Relaxed structures from a DFT study of MoOCl4 adsorbed on Si(100)-(2×1), with one Cl on each dimer atom

They can include metastable forms and reference structures, such as a clean host or a free molecule. Learned potentials proposed many of the starting structures, and made any amorphous part.

A slab (Cl12H16MoOSi56), relaxed in r2SCAN+rVV10 with the first 32 atoms held:
86
Lattice="10.8715 0 0 0 10.8715 0 0 0 32" pbc="T T F"
H 0.805 0.805 5.004
H 6.24 0.804 5
H 1.913 1.913 5.004
H 7.35 1.914 5
H 3.523 3.523 5.004
H 8.958 3.522 5
H 4.63 4.63 5.004
H 10.068 4.632 5
H 0.804 6.24 5
H 6.241 6.241 5.004
H 7.348 7.348 5.004
H 1.914 7.35 5
H 3.522 8.958 5
H 8.959 8.959 5.004
H 4.632 10.068 5
H 10.066 10.066 5.004
Si 0 0 5.927
Si 5.436 0 5.927
Si 2.718 2.718 5.927
Si 8.154 2.718 5.927
Si 0 5.436 5.927
Si 5.436 5.436 5.927
Si 2.718 8.154 5.927
Si 8.154 8.154 5.927
Si 4.077 1.359 7.286
Si 9.513 1.359 7.286
Si 1.359 4.077 7.286
Si 6.795 4.077 7.286
Si 4.077 6.795 7.286
Si 9.513 6.795 7.286
Si 1.359 9.513 7.286
Si 6.795 9.513 7.286
Si 8.132 0.023 8.64
Si 5.458 2.695 8.644
Si 10.852 2.738 8.643
Si 8.176 5.414 8.643
Si 2.696 5.458 8.64
Si 0.023 8.132 8.644
Si 5.412 8.177 8.642
Si 2.739 10.85 8.645
Si 1.359 1.359 9.928
Si 4.071 4.075 9.919
Si 6.793 6.797 9.918
Si 9.515 9.519 9.919
Si 6.795 1.355 10.077
Si 9.515 4.075 10.076
Si 1.364 6.794 10.078
Si 4.077 9.512 10.08
Si 5.428 5.438 11.234
Si 8.151 8.162 11.234
Si -0.001 0 11.252
Si 2.717 2.719 11.251
Si 8.158 2.711 11.47
Si 0.007 5.431 11.47
Si 2.72 8.152 11.48
Si 5.437 10.869 11.479
Si 9.579 1.293 12.737
Si 4.014 1.424 12.73
Si 1.425 4.01 12.737
Si 6.72 4.135 12.699
Si 4.146 6.726 12.731
Si 9.454 6.87 12.698
Si 6.864 9.444 12.731
Si 1.293 9.575 12.731
Si 2.218 0.5 13.943
Si 4.938 3.222 13.941
Si 3.224 4.931 13.948
Si 7.66 5.93 13.884
Si 5.948 7.642 13.946
Si 10.366 8.651 13.943
Si 8.658 10.366 13.949
Si 0.506 2.211 13.954
Cl 8.303 5.296 15.747
Cl 0.029 2.689 15.898
Cl 5.462 2.738 15.87
Cl 2.732 5.426 15.885
Cl 5.463 8.13 15.884
Cl 10.846 8.127 15.874
Cl 2.722 10.868 15.873
Cl 8.164 10.857 15.886
Cl 5.787 5.503 18.431
Cl 8.044 7.728 18.483
Cl 8.01 3.263 18.583
Cl 10.248 5.475 18.634
Mo 7.989 5.513 19.056
O 7.913 5.55 20.704

A slab (Cl12H16MoOSi56), relaxed in r2SCAN+rVV10 with the first 32 atoms held:
86
Lattice="10.8715 0 0 0 10.8715 0 0 0 32" pbc="T T F"
H 0.805 0.805 5.004
H 6.24 0.804 5
H 1.913 1.913 5.004
H 7.35 1.914 5
H 3.523 3.523 5.004
H 8.958 3.522 5
H 4.63 4.63 5.004
H 10.068 4.632 5
H 0.804 6.24 5
H 6.241 6.241 5.004
H 7.348 7.348 5.004
H 1.914 7.35 5
H 3.522 8.958 5
H 8.959 8.959 5.004
H 4.632 10.068 5
H 10.066 10.066 5.004
Si 0 0 5.927
Si 5.436 0 5.927
Si 2.718 2.718 5.927
Si 8.154 2.718 5.927
Si 0 5.436 5.927
Si 5.436 5.436 5.927
Si 2.718 8.154 5.927
Si 8.154 8.154 5.927
Si 4.077 1.359 7.286
Si 9.513 1.359 7.286
Si 1.359 4.077 7.286
Si 6.795 4.077 7.286
Si 4.077 6.795 7.286
Si 9.513 6.795 7.286
Si 1.359 9.513 7.286
Si 6.795 9.513 7.286
Si 8.132 0.025 8.642
Si 5.458 2.698 8.644
Si 10.848 2.74 8.642
Si 8.174 5.414 8.644
Si 2.698 5.458 8.643
Si 0.025 8.132 8.642
Si 5.415 8.174 8.643
Si 2.74 10.847 8.642
Si 1.356 1.356 9.916
Si 4.079 4.079 9.926
Si 6.793 6.793 9.925
Si 9.516 9.517 9.916
Si 6.795 1.362 10.079
Si 9.511 4.077 10.079
Si 1.362 6.795 10.079
Si 4.077 9.51 10.079
Si 0.001 0 11.244
Si 2.713 2.714 11.233
Si 8.159 8.159 11.234
Si 5.436 5.436 11.257
Si 5.436 0 11.472
Si 8.151 2.722 11.48
Si 0.001 5.436 11.472
Si 2.723 8.15 11.481
Si 9.578 1.294 12.724
Si 4.006 1.425 12.713
Si 1.426 4.005 12.715
Si 6.728 4.145 12.742
Si 4.146 6.726 12.744
Si 9.447 6.867 12.714
Si 6.867 9.447 12.715
Si 1.295 9.578 12.724
Si 2.214 0.504 13.936
Si 0.504 2.213 13.936
Si 4.929 3.206 13.945
Si 3.209 4.926 13.948
Si 7.666 5.945 13.946
Si 5.945 7.664 13.947
Si 10.37 8.659 13.936
Si 8.66 10.368 13.937
Cl 5.454 2.568 15.833
Cl 2.578 5.446 15.839
Cl 8.302 5.423 15.835
Cl 5.423 8.297 15.837
Cl 2.693 0.016 15.877
Cl 0.015 2.692 15.877
Cl 10.86 8.18 15.877
Cl 8.182 10.856 15.878
O 5.442 5.431 17.02
Mo 5.452 5.418 18.67
Cl 3.971 3.763 19.218
Cl 7.115 3.92 19.164
Cl 3.795 6.908 19.206
Cl 6.941 7.063 19.227

A slab (Cl12H16MoOSi56), relaxed in r2SCAN+rVV10 with the first 32 atoms held:
86
Lattice="10.8715 0 0 0 10.8715 0 0 0 32" pbc="T T F"
H 0.805 0.805 5.004
H 6.24 0.804 5
H 1.913 1.913 5.004
H 7.35 1.914 5
H 3.523 3.523 5.004
H 8.958 3.522 5
H 4.63 4.63 5.004
H 10.068 4.632 5
H 0.804 6.24 5
H 6.241 6.241 5.004
H 7.348 7.348 5.004
H 1.914 7.35 5
H 3.522 8.958 5
H 8.959 8.959 5.004
H 4.632 10.068 5
H 10.066 10.066 5.004
Si 0 0 5.927
Si 5.436 0 5.927
Si 2.718 2.718 5.927
Si 8.154 2.718 5.927
Si 0 5.436 5.927
Si 5.436 5.436 5.927
Si 2.718 8.154 5.927
Si 8.154 8.154 5.927
Si 4.077 1.359 7.286
Si 9.513 1.359 7.286
Si 1.359 4.077 7.286
Si 6.795 4.077 7.286
Si 4.077 6.795 7.286
Si 9.513 6.795 7.286
Si 1.359 9.513 7.286
Si 6.795 9.513 7.286
Si 8.134 0.02 8.643
Si 5.458 2.696 8.643
Si 10.849 2.74 8.64
Si 8.177 5.414 8.644
Si 2.695 5.459 8.642
Si 0.022 8.133 8.645
Si 5.414 8.177 8.64
Si 2.74 10.849 8.644
Si 1.353 1.357 9.919
Si 4.075 4.079 9.918
Si 6.797 6.801 9.919
Si 9.513 9.512 9.928
Si 6.797 1.357 10.076
Si 9.517 4.076 10.077
Si 1.359 6.795 10.08
Si 4.077 9.508 10.077
Si 2.709 2.721 11.234
Si 5.433 5.444 11.234
Si 0 0.001 11.252
Si 8.153 8.154 11.252
Si 8.16 2.714 11.47
Si 0.002 5.435 11.479
Si 2.719 8.151 11.479
Si 5.44 10.865 11.47
Si 9.578 1.292 12.737
Si 4.002 1.418 12.699
Si 1.428 4.008 12.731
Si 6.736 4.152 12.699
Si 4.146 6.726 12.731
Si 9.447 6.857 12.731
Si 6.861 9.447 12.737
Si 1.296 9.578 12.73
Si 2.22 0.505 13.942
Si 0.506 2.213 13.948
Si 4.941 3.212 13.884
Si 3.23 4.924 13.946
Si 7.648 5.933 13.942
Si 5.94 7.648 13.949
Si 10.371 8.653 13.943
Si 8.66 10.365 13.954
Cl 5.581 2.575 15.747
Cl 2.744 0.022 15.872
Cl 0.013 2.708 15.885
Cl 2.741 5.413 15.882
Cl 8.129 5.409 15.873
Cl 0.004 8.149 15.873
Cl 5.445 8.139 15.885
Cl 8.182 10.843 15.898
Cl 3.086 2.804 18.44
Cl 5.33 5.043 18.456
Cl 5.322 0.58 18.605
Cl 7.549 2.804 18.62
Mo 5.291 2.834 19.054
O 5.224 2.89 20.701

A slab (Cl12H16MoOSi56), relaxed in r2SCAN+rVV10 with the first 32 atoms held:
86
Lattice="10.8715 0 0 0 10.8715 0 0 0 32" pbc="T T F"
H 0.805 0.805 5.004
H 6.24 0.804 5
H 1.913 1.913 5.004
H 7.35 1.914 5
H 3.523 3.523 5.004
H 8.958 3.522 5
H 4.63 4.63 5.004
H 10.068 4.632 5
H 0.804 6.24 5
H 6.241 6.241 5.004
H 7.348 7.348 5.004
H 1.914 7.35 5
H 3.522 8.958 5
H 8.959 8.959 5.004
H 4.632 10.068 5
H 10.066 10.066 5.004
Si 0 0 5.927
Si 5.436 0 5.927
Si 2.718 2.718 5.927
Si 8.154 2.718 5.927
Si 0 5.436 5.927
Si 5.436 5.436 5.927
Si 2.718 8.154 5.927
Si 8.154 8.154 5.927
Si 4.077 1.359 7.286
Si 9.513 1.359 7.286
Si 1.359 4.077 7.286
Si 6.795 4.077 7.286
Si 4.077 6.795 7.286
Si 9.513 6.795 7.286
Si 1.359 9.513 7.286
Si 6.795 9.513 7.286
Si 8.131 0.022 8.64
Si 5.458 2.697 8.648
Si 10.846 2.743 8.638
Si 8.171 5.419 8.646
Si 2.696 5.458 8.64
Si 0.022 8.131 8.648
Si 5.417 8.173 8.644
Si 2.748 10.841 8.639
Si 1.362 1.355 9.896
Si 4.076 4.086 9.923
Si 6.791 6.797 9.936
Si 9.504 9.513 9.922
Si 6.798 1.353 10.081
Si 9.508 4.081 10.075
Si 1.366 6.792 10.081
Si 4.084 9.505 10.082
Si 0.007 0.004 11.217
Si 2.714 2.71 11.216
Si 5.428 5.443 11.265
Si 8.147 8.161 11.261
Si 8.151 2.721 11.473
Si 10.869 5.438 11.472
Si 2.733 8.142 11.486
Si 5.446 10.857 11.484
Si 9.594 1.296 12.696
Si 4.012 1.426 12.692
Si 1.422 3.994 12.696
Si 6.718 4.141 12.73
Si 9.449 6.871 12.727
Si 1.292 9.577 12.693
Si 4.147 6.722 12.779
Si 6.867 9.442 12.773
Si 2.224 0.494 13.895
Si 0.52 2.196 13.926
Si 4.926 3.198 13.944
Si 3.196 4.9 13.943
Si 10.389 8.664 13.942
Si 8.686 10.392 13.94
Si 7.709 5.882 13.967
Si 5.961 7.632 14.034
O 5.474 8.131 15.525
Cl 8.518 5.08 15.681
Cl 8.249 0.222 15.819
Cl 5.419 2.562 15.834
Cl 2.473 5.327 15.816
Cl 0.14 8.175 15.837
Cl 2.727 10.866 15.822
Cl 0.108 2.599 15.897
Cl 5.528 5.708 17.066
Cl 7.872 8.045 17.123
Mo 5.567 8.008 17.4
Cl 3.293 8.015 17.67
Cl 5.565 10.277 17.715
Cl 5.927 7.586 19.615
